Relaxed crystal structures

Co2As2O7 (C2), relaxed in r2SCAN+U:
{"group": "C2", "cell": {"a": 6.609, "b": 8.524, "c": 4.781, "beta": 102.59}, "sites": [["Co", "2a", 0, 0.309, 0], ["Co", "2a", 0, 0.692, 0], ["As", "4c", 0.2327, 0.0054, 0.4044], ["O", "2b", 0, 0.0362, 0.5], ["O", "4c", 0.3978, 0.9999, 0.7265], ["O", "4c", 0.2426, 0.1679, 0.2077], ["O", "4c", 0.2282, 0.8394, 0.217]]}

Co2As2O7 (P1), relaxed in r2SCAN+U:
{"group": "P1", "cell": {"a": 5.503, "b": 5.33, "c": 4.797, "alpha": 98.95, "beta": 98.48, "gamma": 103.68}, "sites": [["Co", "1a", 0.701, 0.319, 0], ["Co", "1a", 0.2885, 0.6698, 0.0286], ["As", "1a", 0.1851, 0.2109, 0.4405], ["As", "1a", 0.7302, 0.7657, 0.6255], ["O", "1a", 0.9265, 0.0572, 0.5762], ["O", "1a", 0.3802, 0.3922, 0.7457], ["O", "1a", 0.5934, 0.5939, 0.2921], ["O", "1a", 0.0568, 0.3916, 0.2325], ["O", "1a", 0.3289, 0.0169, 0.2659], ["O", "1a", 0.5612, 0.917, 0.83], ["O", "1a", 0.9064, 0.6042, 0.8067]]}

Co3(AsO4)2 (P-1), relaxed in r2SCAN+U:
{"group": "P-1", "cell": {"a": 5.151, "b": 5.285, "c": 6.65, "alpha": 72.09, "beta": 86.47, "gamma": 67.33}, "sites": [["Co", "1a", 0, 0, 0], ["Co", "2i", 0.2804, 0.233, 0.3222], ["As", "2i", 0.3607, 0.3709, 0.785], ["O", "2i", 0.8697, 0.2923, 0.3264], ["O", "2i", 0.3193, 0.6228, 0.1699], ["O", "2i", 0.2407, 0.2097, 0.0116], ["O", "2i", 0.4009, 0.1638, 0.6246]]}

Co3(AsO4)2 (Cmce), relaxed in r2SCAN+U:
{"group": "Cmce", "cell": {"a": 6.026, "b": 11.438, "c": 8.229}, "sites": [["Co", "4a", 0, 0, 0], ["Co", "8e", 0.25, 0.1373, 0.25], ["As", "8f", 0, 0.3783, 0.1151], ["O", "8f", 0, 0.2562, 0.2301], ["O", "8f", 0, 0.9975, 0.2539], ["O", "16g", 0.2672, 0.1196, 1.0007]]}

Co3(AsO4)2 (R-3m), relaxed in r2SCAN+U:
{"group": "R-3m", "cell": {"a": 5.974, "c": 13.659}, "sites": [["Co", "9e", 0.5, 0, 0], ["As", "6c", 0, 0, 0.1187], ["O", "6c", 0, 0, 0.2457], ["O", "18h", 0.157, 0.843, 0.0826]]}

Co2As2O7 (P3), relaxed in r2SCAN+U:
{"group": "P3", "cell": {"a": 5.042, "c": 7.002}, "sites": [["Co", "1b", "1/3", "2/3", 0], ["Co", "1a", 0, 0, 0.7345], ["As", "1c", "2/3", "1/3", 0.9544], ["As", "1a", 0, 0, 0.2294], ["O", "1a", 0, 0, 0.4619], ["O", "3d", 0.3409, 0.0323, 0.1491], ["O", "3d", 0.6465, 0.0192, 0.8435]]}

CoAsO4 (I41md), relaxed in r2SCANh:
{"group": "I4_1md", "cell": {"a": 6.117, "c": 5.65}, "sites": [["Co", "4a", 0, 0, 0], ["As", "4a", 0, 0, 0.5122], ["O", "8b", 0, 0.3072, 0.9969], ["O", "8b", 0, 0.309, 0.5132]]}
